Relaxed surfaces of Hf5TaC6 (C2/m)

Miller indices refer to the conventional cell with roughly a = 5.7 Å, b = 9.8 Å, c = 5.7 Å, beta = 109.5°. A slab's termination, or an adsorbate's site, needn't be the most stable one. Unless it was free, the lattice is the bulk crystal's, which may come from another functional.

A (131) slab (30 C, 25 Hf and 5 Ta atoms), relaxed in r2SCAN:
60
Lattice="7.2814 0 0 2.9122 8.7403 0 0 0 24.286" pbc="T T F"
C 0.729 2.186 7.514
C 3.654 3.692 7.538
C 6.502 5.118 7.542
C 2.233 6.537 7.535
C 5.087 7.962 7.544
C 5.094 0.725 7.581
Hf 2.914 1.455 7.613
Hf 5.819 2.926 7.617
Hf 1.468 4.378 7.627
Hf 7.268 7.277 7.622
Hf 2.918 8.727 7.616
Ta 4.367 5.827 7.73
C 7.246 0.012 9.821
C 2.945 1.446 9.816
C 5.817 2.879 9.822
C 4.367 5.827 9.798
C 7.292 7.315 9.822
Ta 5.103 0.729 9.859
Hf 0.729 2.184 9.86
Hf 3.636 3.627 9.875
C 8.735 4.37 9.855
Hf 6.567 5.092 9.877
Hf 9.45 6.561 9.878
Hf 5.097 8.027 9.882
Hf 0 0 12.143
C 5.098 0.728 12.104
Hf 2.914 1.455 12.145
C 8.018 2.218 12.14
Hf 5.823 2.912 12.136
C 3.607 3.654 12.141
Ta 1.456 4.37 12.143
C 6.587 5.087 12.145
C 2.176 6.522 12.146
Hf 7.28 7.286 12.141
Hf 4.37 5.828 12.15
C 5.096 8.012 12.182
Hf 5.096 0.713 14.404
Hf 0.743 2.18 14.408
Hf 3.627 3.649 14.409
C 1.459 4.37 14.431
Hf 6.558 5.113 14.411
Hf 9.464 6.557 14.426
Ta 5.09 8.012 14.427
C 2.901 1.425 14.464
C 5.826 2.914 14.488
C 4.376 5.861 14.464
C 7.249 7.295 14.47
C 2.948 8.728 14.465
Ta 5.827 2.913 16.556
Hf 7.276 0.013 16.67
C 5.107 0.778 16.742
Hf 2.926 1.464 16.664
C 3.691 3.622 16.744
Hf 8.726 4.363 16.659
C 6.54 5.049 16.748
Hf 4.374 5.814 16.669
Hf 7.28 7.285 16.673
C 5.099 8.015 16.705
C 7.96 2.203 16.751
C 2.183 6.554 16.772

A (131) slab with C4Hf5Ta beyond the crystal's formula (28 C, 25 Hf and 5 Ta atoms), relaxed in r2SCAN:
58
Lattice="7.2814 0 0 2.9122 8.7403 0 0 0 24.2152" pbc="T T F"
C 5.09 0.74 7.508
C 3.654 3.676 7.484
C 6.514 5.1 7.478
C 2.231 6.538 7.512
C 5.075 7.981 7.484
Hf 2.997 1.402 7.585
Hf 5.732 2.971 7.581
Hf 1.501 4.477 7.591
Hf 7.247 7.266 7.602
Hf 2.879 8.623 7.578
Ta 4.393 5.839 7.709
C 7.242 0.016 9.769
Ta 5.111 0.725 9.843
C 2.943 1.445 9.77
C 5.817 2.879 9.773
Hf 3.625 3.63 9.847
C 1.454 4.367 9.801
Hf 6.569 5.089 9.844
C 4.374 5.828 9.77
C 7.289 7.315 9.794
Hf 0.729 2.187 9.88
Hf 9.45 6.557 9.869
Hf 5.096 8.028 9.85
Hf 0 0 12.108
C 5.098 0.729 12.064
Hf 2.921 1.454 12.111
C 8.015 2.213 12.079
Hf 5.813 2.916 12.104
C 3.608 3.654 12.107
Ta 1.456 4.37 12.108
C 6.586 5.086 12.108
Hf 4.38 5.824 12.111
C 2.178 6.527 12.136
Hf 7.272 7.287 12.104
C 5.095 8.012 12.151
Hf 0.743 2.183 14.346
Hf 2.183 6.554 14.335
Hf 5.097 0.712 14.365
C 2.905 1.426 14.421
C 5.82 2.912 14.445
Hf 3.624 3.651 14.371
C 1.458 4.373 14.414
Hf 6.569 5.11 14.368
C 4.377 5.861 14.442
C 7.251 7.295 14.445
Ta 5.082 8.015 14.372
C 2.951 8.724 14.447
Ta 5.8 2.902 16.507
Hf 7.314 0.118 16.638
Hf 2.946 1.474 16.614
Hf 8.693 4.264 16.625
Hf 4.462 5.77 16.634
Hf 7.197 7.338 16.63
C 5.119 0.759 16.731
C 7.962 2.203 16.703
C 3.679 3.64 16.738
C 6.539 5.065 16.731
C 5.104 8 16.707

A (131) slab with C4Hf10 beyond the crystal's formula (52 C, 50 Hf and 8 Ta atoms), relaxed in r2SCAN:
110
Lattice="9.7716 0 0 -3.26 13.026 0 0 0 24.286" pbc="T T F"
C 1.621 1.58 7.545
C 4.912 4.857 7.517
C 8.154 4.902 7.54
C 1.618 8.127 7.529
C -1.633 11.458 7.501
Hf 3.16 0.013 7.619
Hf 3.183 3.339 7.645
Hf 6.523 3.41 7.62
C 1.59 4.901 7.556
Hf 6.525 6.527 7.645
C -1.597 8.126 7.56
C 4.858 8.163 7.567
Hf 3.253 9.613 7.608
Hf -3.176 13.024 7.62
Hf 0.052 3.352 7.652
Hf 3.244 6.501 7.654
Hf -0.049 9.671 7.659
Hf 6.573 9.683 7.653
Ta -0.003 6.51 7.763
C 0.005 0.022 9.776
C 3.251 0.02 9.773
C 6.518 0.001 9.842
C 0.027 3.237 9.827
C 3.224 3.238 9.817
C 6.515 3.247 9.809
C -0.001 6.512 9.817
C 3.283 6.538 9.841
C 6.482 6.534 9.842
C 6.492 9.735 9.823
C 3.278 9.759 9.779
Ta 1.621 1.644 9.889
Hf 4.913 1.611 9.882
Hf 8.118 1.612 9.892
Hf 1.642 4.892 9.93
Hf 4.878 4.88 9.887
Hf 8.135 4.872 9.903
Hf -1.637 8.143 9.92
Hf 1.632 8.149 9.904
Ta 4.886 8.13 9.892
C -0.005 9.764 9.855
Hf -1.63 11.381 9.88
Hf 1.648 11.413 9.882
Hf 4.866 11.421 9.893
Hf 3.26 0.004 12.122
Hf 9.771 -0.001 12.133
C 1.627 1.626 12.078
C 4.908 1.655 12.107
C 8.119 1.653 12.117
Hf -0.005 3.258 12.143
Hf 3.26 3.255 12.143
Ta 6.514 3.256 12.143
Hf 6.512 6.513 12.126
C 4.883 8.144 12.133
Ta -0.002 9.769 12.143
Hf 3.262 9.762 12.143
Hf 6.506 9.777 12.143
C -1.607 11.371 12.13
C 1.602 11.375 12.099
Hf 6.516 0 12.16
C 1.628 4.887 12.208
C 4.908 4.86 12.169
C 8.119 4.858 12.179
Hf -0.004 6.509 12.164
Hf 3.257 6.514 12.153
C -1.606 8.164 12.187
C 1.603 8.168 12.156
C 4.885 11.394 12.153
Hf 1.614 1.621 14.356
Hf 4.893 1.641 14.383
Hf 8.15 1.633 14.399
Ta 1.634 4.869 14.397
Hf 4.91 4.901 14.394
Hf 8.115 4.902 14.404
C 6.509 6.512 14.444
Hf -1.652 8.126 14.404
Hf 4.901 8.118 14.393
Hf 1.626 8.158 14.406
C 0 9.775 14.431
Hf -1.636 11.39 14.382
Hf 1.633 11.396 14.366
Ta 4.882 11.408 14.394
C 3.285 13.005 14.444
C 6.484 13.001 14.445
C 3.257 0.001 14.469
C 0.032 3.275 14.469
C 3.228 3.276 14.459
C 6.512 3.266 14.477
C 0.004 6.493 14.513
C 3.251 6.491 14.51
C 3.275 9.804 14.463
C 6.489 9.78 14.507
Ta 3.259 0.003 16.523
Hf 0.012 0.012 16.632
Hf 0.072 3.174 16.641
Hf 3.203 3.161 16.634
Hf 0.045 9.868 16.627
Hf 3.194 9.856 16.633
Hf 3.243 13.012 16.641
C 1.666 1.612 16.73
C 4.874 1.611 16.746
Hf 6.504 3.103 16.666
C 1.635 4.933 16.741
Hf 0.095 6.5 16.667
Hf 3.172 6.515 16.666
Hf 6.514 9.926 16.678
C 1.593 11.413 16.726
C 4.909 11.376 16.719
C 8.115 1.656 16.769
C 1.629 8.081 16.785
C -1.622 11.412 16.757
